Relaxed point defects in ZnTiO3 (R-3)

Each is one defect in a periodic cell, named by the atoms that it adds and removes. Nearby atoms may have rearranged, and its site needn't be the most stable one. Unless it was free, the lattice is the bulk crystal's, which may come from another functional.

Li in place of one Zn atom (LiO48Ti16Zn15, charge +1), loosely relaxed in r2SCAN:
80
Lattice="-5.0711 -8.7833 0 -10.1421 0 0 -5.0711 -2.9278 -9.2494" pbc="T T T"
Ti -10.081 -8.861 -8.964
Ti -15.247 -8.786 -8.968
Ti -12.66 -4.405 -8.981
Ti -7.594 -4.553 -8.921
O -14.166 -10.167 -8.192
O -9.077 -10.156 -8.152
O -14.452 -7.279 -8.197
O -9.467 -7.292 -8.153
O -6.611 -5.929 -8.19
O -11.688 -5.817 -8.166
O -14.311 -4.645 -8.199
O -11.951 -2.877 -8.161
O -11.813 -9.088 -8.133
O -16.866 -8.962 -8.136
O -9.284 -4.589 -8.126
O -6.691 -3.381 -7.449
Zn -12.658 -7.375 -7.318
Zn -7.659 -7.374 -7.289
Li -4.79 -2.951 -7.32
Zn -10.119 -2.91 -7.342
Zn -15.224 -5.855 -6.676
Zn -17.797 -10.251 -6.556
Zn -10.199 -5.796 -6.568
Zn -12.614 -10.258 -6.508
O -6.217 -4.094 -6.216
O -15.972 -10.28 -5.709
O -13.538 -8.613 -5.723
O -8.458 -8.587 -5.699
O -16.198 -7.365 -5.729
O -11.159 -7.359 -5.736
O -13.446 -5.914 -5.727
O -8.375 -5.916 -5.723
O -11.068 -4.189 -5.716
O -13.724 -2.986 -5.704
O -8.682 -2.956 -5.735
O -10.822 -10.228 -5.624
Ti -15.222 -8.743 -4.913
Ti -10.164 -8.667 -4.871
Ti -12.76 -4.387 -4.909
Ti -7.792 -4.363 -4.883
Ti -7.601 -7.303 -4.357
Ti -10.252 -2.862 -4.368
Ti -12.715 -7.301 -4.338
Ti -5.029 -2.76 -4.338
O -6.878 -5.704 -3.633
O -9.22 -4.283 -3.58
O -4.168 -4.276 -3.584
O -6.765 -3.078 -3.632
O -11.706 -8.644 -3.515
O -6.636 -8.65 -3.502
O -14.385 -7.469 -3.522
O -9.275 -7.451 -3.49
O -12.029 -5.75 -3.529
O -11.881 -3.066 -3.49
O -9.48 -1.365 -3.527
O -4.344 -1.336 -3.426
Zn -10.187 -5.837 -2.704
Zn -5.074 -5.828 -2.703
Zn -7.606 -1.443 -2.733
Zn -2.481 -1.419 -2.622
Zn -7.532 -4.333 -2.006
Zn -15.194 -8.787 -1.925
Zn -10.073 -8.799 -1.851
Zn -12.668 -4.397 -1.937
O -8.553 -5.885 -1.206
O -8.43 -2.763 -1.184
O -13.349 -8.873 -1.11
O -10.951 -7.172 -1.091
O -5.903 -7.183 -1.08
O -13.641 -5.961 -1.106
O -10.81 -4.501 -1.119
O -5.754 -4.502 -1.117
O -6.021 -1.582 -1.108
O -3.358 -2.801 -1.038
O -11.109 -1.544 -1.038
O -8.203 -8.864 -0.907
Ti -7.642 -7.159 -0.352
Ti -12.66 -7.347 -0.289
Ti -5.096 -2.98 -0.266
Ti -10.067 -2.944 -0.317

Li in place of one Zn atom (LiO114Ti38Zn37, charge -1), relaxed in r2SCAN:
190
Lattice="7.6066 10.2472 4.6247 12.6776 -1.4639 -4.6247 -5.0711 11.7111 -4.6247" pbc="T T T"
O 8.466 8.582 -8.161
O 5.734 10.336 -8.161
O 8.62 11.824 -8.161
Li 7.609 10.24 -7.317
Zn 7.608 7.373 -6.58
Zn 5.117 11.683 -6.581
Zn 10.094 11.687 -6.581
O 9.289 4.552 -5.722
O 6.63 5.783 -5.723
O 11.696 5.766 -5.721
O 4.368 7.244 -5.717
O 9.442 7.239 -5.719
O 1.681 8.946 -5.721
O 6.741 8.939 -5.696
O 11.827 8.945 -5.717
O 4.083 10.162 -5.719
O 9.172 10.151 -5.696
O 1.833 11.638 -5.722
O 11.96 11.634 -5.723
O 6.906 11.652 -5.694
O 4.229 13.325 -5.723
O 9.294 13.341 -5.719
O 6.624 14.554 -5.717
O 11.698 14.552 -5.722
O 9.442 16.03 -5.721
Ti 7.602 4.401 -4.91
Ti 12.675 4.381 -4.905
Ti -0.008 8.79 -4.905
Ti 5.078 8.79 -4.898
Ti 10.133 8.787 -4.898
Ti 2.546 13.174 -4.91
Ti 7.609 13.167 -4.898
Ti 12.671 13.167 -4.91
Ti 10.152 17.571 -4.905
Ti 7.606 10.249 -4.386
Ti 12.693 1.44 -4.33
Ti 5.071 5.861 -4.346
Ti 10.147 5.857 -4.342
Ti -2.563 10.244 -4.33
Ti 2.535 10.243 -4.342
Ti 12.673 10.244 -4.346
Ti 5.075 14.636 -4.346
Ti 10.139 14.642 -4.342
Ti 12.69 19.056 -4.33
O 8.574 0.098 -3.525
O 10.995 1.302 -3.525
O 8.307 3.007 -3.526
O 13.381 3.006 -3.525
O 6.052 4.482 -3.528
O 11.126 4.476 -3.525
O 3.387 5.69 -3.525
O 8.46 5.694 -3.525
O 13.533 5.693 -3.524
O 0.699 7.391 -3.523
O 5.764 7.389 -3.512
O 10.845 7.385 -3.513
O -1.552 8.867 -3.524
O 3.509 8.873 -3.513
O 8.591 8.872 -3.522
O 13.663 8.871 -3.524
O 0.849 10.085 -3.525
O 5.923 10.083 -3.522
O 11.003 10.081 -3.512
O -1.834 11.785 -3.525
O 3.236 11.785 -3.525
O 8.306 11.788 -3.521
O 13.377 11.783 -3.528
O 0.986 13.26 -3.526
O 6.052 13.273 -3.511
O 11.123 13.264 -3.525
O -1.667 14.484 -3.524
O 3.39 14.476 -3.528
O 8.465 14.483 -3.514
O 13.526 14.474 -3.526
O 5.77 16.18 -3.524
O 10.845 16.181 -3.525
O 15.912 16.16 -3.525
O 8.587 17.657 -3.523
O 13.659 17.654 -3.525
O 10.99 18.869 -3.525
Zn 5.073 2.928 -2.686
Zn 10.146 2.92 -2.69
Zn 15.215 2.922 -2.684
Zn -2.542 7.32 -2.683
Zn 2.534 7.317 -2.687
Zn 7.608 7.326 -2.696
Zn 12.68 7.319 -2.687
Zn -0.009 11.711 -2.69
Zn 5.076 11.707 -2.696
Zn 10.136 11.709 -2.695
Zn 15.211 11.713 -2.686
Zn 2.535 16.1 -2.686
Zn 7.605 16.106 -2.687
Zn 12.682 16.11 -2.69
Zn 10.147 20.499 -2.684
Zn 5.067 0.004 -1.929
Zn 2.537 4.391 -1.935
Zn 7.609 4.393 -1.94
Zn 12.679 4.387 -1.937
Zn -0.006 8.784 -1.937
Zn 5.071 8.785 -1.937
Zn 10.14 8.783 -1.937
Zn 15.212 8.786 -1.936
Zn 2.535 13.172 -1.941
Zn 7.608 13.174 -1.937
Zn 12.675 13.177 -1.941
Zn 17.747 13.17 -1.93
Zn 0.005 17.568 -1.93
Zn 5.069 17.565 -1.936
Zn 10.145 17.571 -1.937
O 4.223 1.633 -1.097
O 1.555 2.841 -1.112
O 6.634 2.839 -1.104
O -0.7 4.32 -1.106
O 4.374 4.32 -1.103
O 9.444 4.317 -1.102
O 1.684 6.018 -1.098
O 6.755 6.019 -1.099
O 11.826 6.016 -1.097
O 16.892 6.017 -1.106
O 4.09 7.231 -1.096
O 9.16 7.231 -1.097
O 14.23 7.233 -1.099
O 1.832 8.709 -1.098
O 6.906 8.709 -1.096
O 11.977 8.71 -1.096
O 17.045 8.71 -1.112
O 4.218 10.41 -1.097
O 9.289 10.41 -1.096
O 14.355 10.412 -1.103
O 1.552 11.621 -1.102
O 6.624 11.623 -1.096
O 11.693 11.624 -1.1
O 16.758 11.624 -1.097
O 4.37 13.098 -1.1
O 9.442 13.101 -1.097
O 14.508 13.109 -1.104
O 1.677 14.793 -1.103
O 6.753 14.801 -1.096
O 11.823 14.804 -1.102
O 4.089 16.009 -1.103
O 9.161 16.017 -1.098
O 1.838 17.484 -1.097
O 6.905 17.491 -1.099
O 4.219 19.19 -1.111
O 6.627 20.403 -1.106
Ti 2.525 1.464 -0.273
Ti 5.073 5.853 -0.279
Ti 10.143 5.854 -0.281
Ti 2.533 10.247 -0.281
Ti 7.606 10.247 -0.28
Ti 17.752 10.238 -0.273
Ti 12.678 10.251 -0.279
Ti 5.068 14.638 -0.279
Ti 10.143 14.641 -0.281
Ti 2.541 19.038 -0.272
Ti 5.075 2.922 0.278
Ti 2.534 7.317 0.281
Ti 7.608 7.319 0.281
Ti 12.68 7.319 0.282
Ti 5.07 11.71 0.281
Ti 10.142 11.713 0.281
Ti 15.215 11.717 0.277
Ti 2.529 16.102 0.278
Ti 7.605 16.105 0.281
O 5.775 4.467 1.097
O 3.519 5.943 1.099
O 8.588 5.942 1.098
O 5.926 7.157 1.1
O 10.995 7.158 1.097
O 3.236 8.857 1.097
O 8.307 8.858 1.1
O 13.378 8.86 1.1
O 6.053 10.335 1.1
O 11.123 10.337 1.1
O 8.458 11.55 1.1
O 3.387 11.55 1.097
O 13.527 11.551 1.096
O 5.771 13.247 1.1
O 10.844 13.25 1.097
O 3.517 14.724 1.097
O 8.588 14.727 1.097
O 5.922 15.939 1.099
Zn 5.07 8.782 1.947
Zn 10.143 8.784 1.947
Zn 7.606 13.176 1.947
Zn 7.606 10.248 2.699
O 6.622 8.694 3.524
O 9.442 10.171 3.523
O 6.754 11.875 3.525
